Relaxed structures from a DFT study of perovskite SrTiO3; (111) film clamped to the lattice of SrRuO3

They can include metastable forms, forms that only their symmetry keeps from distorting, and reference structures, such as a clean host or a free molecule. Many lattices were held, and may come from another functional. Learned potentials proposed many of the starting structures, and made any amorphous part.

A crystal, started in the perovskite structure (SrTiO3), relaxed in r2SCAN+rVV10 while clamped as a (111) film:
{"group": "Cc", "cell": {"a": 9.531, "b": 5.529, "c": 5.51, "beta": 125.03}, "sites": [["O", "4a", 0.0062, 0.0092, 0.0259], ["O", "4a", 0.2456, 0.2713, 0.0064], ["O", "4a", 0.4848, 0.0089, 0.9865], ["Sr", "4a", 0.2416, 0.2499, 0.5099], ["Ti", "4a", 0.4904, 0.2501, 0.261]]}

A crystal, started in the perovskite structure (SrTiO3), relaxed in LDA while clamped as a (111) film:
{"group": "C2/c", "cell": {"a": 9.412, "b": 5.465, "c": 5.446, "beta": 125.0}, "sites": [["O", "4e", 0, 0.2176, 0.25], ["O", "8f", 0.2336, 0.4893, 0.2229], ["Sr", "4e", 0, 0.2505, 0.75], ["Ti", "4d", 0.25, 0.25, 0.5]]}

A crystal, started in the perovskite structure (12 O, 4 Sr and 4 Ti atoms), loosely relaxed in PBEsol while clamped as a (111) film:
20
Lattice="3.8977 3.8904 -0.0083 3.9001 -3.9001 0 0.0024 0.0097 -7.7919" pbc="T T T"
Sr 3.874 -3.862 -7.772
Sr 3.872 0.034 -7.777
O 5.773 -0.013 -5.971
O 3.92 2.034 -5.976
O 3.921 -2.059 -5.771
Ti 5.812 -1.912 -5.82
O 2.072 -0.009 -5.778
Ti 5.811 1.984 -5.825
Sr 3.872 -3.866 -3.877
Sr 3.871 0.028 -3.88
O 5.77 1.835 -3.928
O 2.073 2.028 -3.925
O 3.92 -1.866 -2.076
O 1.873 -0.013 -2.071
Ti 5.811 -1.916 -1.925
O 5.97 -0.019 -1.887
O 3.919 1.831 -1.879
Ti 5.81 1.978 -1.928
O 2.073 -1.872 -0.024
O 1.87 1.835 -0.028

A crystal, started in the perovskite structure (SrTiO3), loosely relaxed in PBEsol while clamped as a (111) film:
{"group": "Cc", "cell": {"a": 9.522, "b": 5.516, "c": 5.502, "beta": 125.1}, "sites": [["O", "4a", 0.0161, 0.0128, 0.0223], ["O", "4a", 0.2524, 0.277, 0.9955], ["O", "4a", 0.489, 0.0131, 0.9693], ["Sr", "4a", 0.247, 0.25, 0.5014], ["Ti", "4a", 0.496, 0.25, 0.2526]]}

A crystal, started in the perovskite structure (12 O, 4 Sr and 4 Ti atoms), loosely relaxed in PBEsol while clamped as a (111) film:
20
Lattice="3.8931 3.8977 -0.0113 3.9001 -3.9001 0 0.007 0.0024 -7.7889" pbc="T T T"
O 5.831 1.846 -7.752
O 2.123 2.093 -7.747
O 3.977 -2.021 -5.889
Ti 1.98 -1.869 -5.851
Ti 5.877 -1.868 -5.854
O 2.117 0.021 -5.919
O 5.834 0.02 -5.678
O 3.973 2.057 -5.705
Sr 3.935 -3.829 -3.895
Sr 3.932 0.072 -3.9
O 1.931 1.846 -3.852
O 2.123 -1.808 -3.847
Ti 1.977 -1.868 -1.954
Ti 5.873 -1.871 -1.962
O 6.011 0.019 -2.03
O 3.97 1.876 -2
O 3.973 -1.843 -1.805
O 1.934 0.02 -1.778
Sr 3.932 -3.828 0
Sr 3.928 0.069 -0.006
